Relaxed point defects in WTi4N5 (I4/m)

Each is one defect in a periodic cell, named by the atoms that it adds and removes. Nearby atoms may have rearranged, and its site needn't be the most stable one. Unless it was free, the lattice is the bulk crystal's, which may come from another functional.

One N vacancy (N39Ti32W8), relaxed in r2SCAN:
79
Lattice="-6.7164 6.7164 0 -6.7164 -6.7164 0 6.7164 0 8.4991" pbc="T T T"
Ti -5.399 -4.095 0.003
N -3.358 -3.358 0.001
Ti -8.027 -2.646 0.011
N -6.016 -2.057 0.019
Ti -10.812 -1.317 0.003
Ti -4.07 -1.311 0.011
N -8.773 -0.7 0.019
N -4.659 0.7 0.019
Ti -9.362 1.311 0.011
Ti -2.621 1.317 0.003
N -7.417 2.057 0.019
Ti -5.406 2.646 0.011
N -3.358 3.358 0.001
Ti -8.033 4.095 0.003
W 0 0 0.212
Ti -4.745 -6.031 2.125
N -5.403 -4.042 2.125
W -3.358 -3.358 2.125
N -8.02 -2.674 2.125
N -1.314 -2.674 2.125
Ti -6.01 -2.05 2.125
N -4.042 -1.304 2.125
Ti -8.766 -0.706 2.125
Ti -1.971 -0.685 2.125
N -6.716 0 2.125
Ti -4.667 0.706 2.125
N -9.39 1.304 2.125
N -2.674 1.314 2.125
Ti -7.423 2.05 2.125
Ti -0.685 1.971 2.125
N -5.413 2.674 2.125
W -3.358 3.358 2.125
Ti -6.031 4.745 2.125
N -4.042 5.403 2.125
W 0 0 4.038
Ti -2.646 -5.406 4.238
Ti -5.399 -4.095 4.247
N -3.358 -3.358 4.249
Ti -1.317 -2.621 4.247
N -6.016 -2.057 4.23
Ti -4.07 -1.311 4.238
N -8.773 -0.7 4.23
N -4.659 0.7 4.23
Ti -2.621 1.317 4.247
N -7.417 2.057 4.23
Ti -5.406 2.646 4.238
N -3.358 3.358 4.249
Ti -1.311 4.07 4.238
Ti -4.095 5.399 4.247
N 0.685 -2.046 4.264
N -2.046 -0.685 4.264
W -6.716 0 4.303
N 2.046 0.685 4.264
N -0.685 2.046 4.264
Ti -0.703 -4.707 6.328
Ti -6.013 -2.009 6.328
N 0 0 6.258
Ti -4.707 0.703 6.328
Ti -2.009 6.013 6.328
N -2.67 -5.413 6.371
W -3.358 -3.358 6.374
N -1.303 -2.67 6.378
Ti 0.703 -2.009 6.42
N -4.046 -1.303 6.371
N 2.67 -1.303 6.378
Ti -2.009 -0.703 6.42
Ti 2.009 0.703 6.42
N -2.67 1.303 6.378
Ti -0.703 2.009 6.42
N -5.413 2.67 6.371
N 1.303 2.67 6.378
W -3.358 3.358 6.374
N -1.303 4.046 6.371
N -6.716 0 6.49
W 0 0 8.446
N -0.685 -4.67 8.484
N 4.67 -0.685 8.484
N -4.67 0.685 8.484
N 0.685 4.67 8.484
